Relaxed surfaces of TlErSe2 (R-3m)

Miller indices refer to the conventional cell with roughly a = 4.1 Å, c = 23.2 Å. A slab's termination, or an adsorbate's site, needn't be the most stable one. Unless it was free, the lattice is the bulk crystal's, which may come from another functional.

A (0001) slab (4 Er, 8 Se and 4 Tl atoms), relaxed in r2SCAN+rVV10:
16
Lattice="4.0897 0 0 0 7.0836 0 0 0 30.6808" pbc="T T F"
Tl 0 0.075 8.022
Se 0 2.358 9.933
Se 2.045 5.912 9.901
Er 2.045 1.197 11.485
Er 0 4.702 11.488
Se 2.045 3.561 13.058
Se 0 7.06 13.054
Tl 2.045 5.915 15.302
Tl 0 2.349 15.379
Se 2.045 1.204 17.626
Se 0 4.703 17.623
Er 2.045 3.562 19.192
Er 0 7.067 19.196
Se 2.045 5.906 20.748
Se 0 2.352 20.78
Tl 2.045 1.105 22.658

A (0001) slab (6 Er, 12 Se and 6 Tl atoms), relaxed in r2SCAN+rVV10 with the first 10 atoms held:
24
Lattice="4.0897 0 0 0 7.0836 0 0 0 38.3812" pbc="T T F"
Tl 0 2.361 15.34
Tl 2.045 5.903 15.34
Se 2.045 1.181 17.622
Se 0 4.722 17.622
Er 0 0 19.191
Er 2.045 3.542 19.191
Se 0 2.361 20.759
Se 2.045 5.903 20.759
Tl 2.045 1.181 23.041
Tl 0 4.722 23.041
Tl 0 0.079 8.024
Se 0 2.36 9.937
Se 2.045 5.911 9.9
Er 2.045 1.194 11.488
Er 0 4.706 11.487
Se 2.045 3.56 13.057
Se 0 7.062 13.059
Se 0 0.022 25.322
Se 2.045 3.523 25.325
Er 0 2.378 26.894
Er 2.045 5.89 26.893
Se 0 4.723 28.445
Se 2.045 1.173 28.481
Tl 0 7.004 30.357

A (0001) slab with H added as an adsorbate (4 Er, 1 H, 8 Se and 4 Tl atoms), relaxed in r2SCAN+rVV10 with the first 10 atoms held:
17
Lattice="4.0897 7.0836 0 -4.0897 7.0836 0 0 0 22.9804" pbc="T T F"
Tl 0 0.108 6.787
Tl 0 7.191 6.787
Se -2.045 5.892 8.647
Se 2.045 5.892 8.647
Se 0 2.382 8.687
Se 0 9.465 8.687
Er 0 4.722 10.24
Er -2.045 8.264 10.24
Er 2.045 8.264 10.24
Er 0 11.806 10.24
Se -2.043 3.575 11.836
Se -2.045 10.614 11.83
Se 0.124 7.019 11.884
Se 3.969 7.017 11.884
H -2.061 7.221 12.01
Tl 0 2.301 13.715
Tl 0.004 9.389 13.712

A (0001) slab with H added as an adsorbate (4 Er, 1 H, 8 Se and 4 Tl atoms), relaxed in r2SCAN+rVV10 with the first 10 atoms held:
17
Lattice="4.0897 7.0836 0 -4.0897 7.0836 0 0 0 22.9804" pbc="T T F"
Tl 0 0.108 6.787
Tl 0 7.191 6.787
Se -2.045 5.892 8.647
Se 2.045 5.892 8.647
Se 0 2.382 8.687
Se 0 9.465 8.687
Er 0 4.722 10.24
Er -2.045 8.264 10.24
Er 2.045 8.264 10.24
Er 0 11.806 10.24
Se 2.056 3.573 11.846
Se -2.035 3.557 11.864
Se -0.002 7.058 11.85
Se 0.013 0.167 12.001
H 0.238 12.84 12.32
Tl -0.011 9.429 13.71
Tl 0.021 4.733 13.82
